Relaxed crystal structures

LiHf2O4F (Cmcm), relaxed in HSE06:
{"group": "Cmcm", "cell": {"a": 3.913, "b": 10.573, "c": 10.621}, "sites": [["Li", "4c", 0, 0.1545, 0.25], ["Hf", "8f", 0, 0.1347, 0.5552], ["F", "4c", 0, 0.7881, 0.25], ["O", "8f", 0, 0.0451, 0.111], ["O", "8f", 0, 0.3076, 0.0614]]}

MnSn2O5 (Cmcm), relaxed in HSE06:
{"group": "Cmcm", "cell": {"a": 3.934, "b": 10.455, "c": 10.421}, "sites": [["Mn", "4c", 0, 0.1865, 0.25], ["Sn", "8f", 0, 0.1351, 0.5653], ["O", "4c", 0, 0.786, 0.25], ["O", "8f", 0, 0.0497, 0.1117], ["O", "8f", 0, 0.3067, 0.0574]]}

MgTi2O5 (Cmcm), relaxed in r2SCANh:
{"group": "Cmcm", "cell": {"a": 3.718, "b": 9.696, "c": 9.988}, "sites": [["Mg", "4c", 0, 0.1956, 0.25], ["Ti", "8f", 0, 0.1329, 0.5672], ["O", "4c", 0, 0.7833, 0.25], ["O", "8f", 0, 0.0463, 0.1127], ["O", "8f", 0, 0.3135, 0.0622]]}

MnHf2O5 (Cmcm), relaxed in HSE06:
{"group": "Cmcm", "cell": {"a": 3.962, "b": 10.438, "c": 10.64}, "sites": [["Mn", "4c", 0, 0.1835, 0.25], ["Hf", "8f", 0, 0.1367, 0.567], ["O", "4c", 0, 0.7842, 0.25], ["O", "8f", 0, 0.0478, 0.11], ["O", "8f", 0, 0.3076, 0.0604]]}

MnSn2O5 (P-1), relaxed in HSE06:
{"group": "P-1", "cell": {"a": 5.369, "b": 5.938, "c": 7.363, "alpha": 108.58, "beta": 90.46, "gamma": 116.39}, "sites": [["Mn", "2i", 0.3612, 0.7098, 0.272], ["Sn", "1a", 0, 0, 0], ["Sn", "1b", 0, 0, 0.5], ["Sn", "2i", 0.3654, 0.7443, 0.7715], ["O", "2i", -0.0107, 0.6453, 0.8576], ["O", "2i", 0.2057, 0.0237, 0.2566], ["O", "2i", 0.2528, 0.8422, 0.5553], ["O", "2i", 0.3221, 0.3753, 0.6552], ["O", "2i", 0.4164, 0.1597, 0.9556]]}

MnSn2O5 (Cc), relaxed in HSE06:
{"group": "Cc", "cell": {"a": 10.653, "b": 5.368, "c": 7.345, "beta": 111.14}, "sites": [["Mn", "4a", 0.355, 0.0144, 0.272], ["Sn", "4a", 0.63, 0.0048, 0.2286], ["Sn", "4a", 0.0024, -0.0107, -0.0044], ["O", "4a", 0.0147, 0.1905, 0.2486], ["O", "4a", 0.4358, 0.1547, 0.0633], ["O", "4a", 0.5974, 0.1768, 0.4625], ["O", "4a", 0.317, 0.3701, 0.3513], ["O", "4a", 0.6835, 0.3312, 0.1449]]}
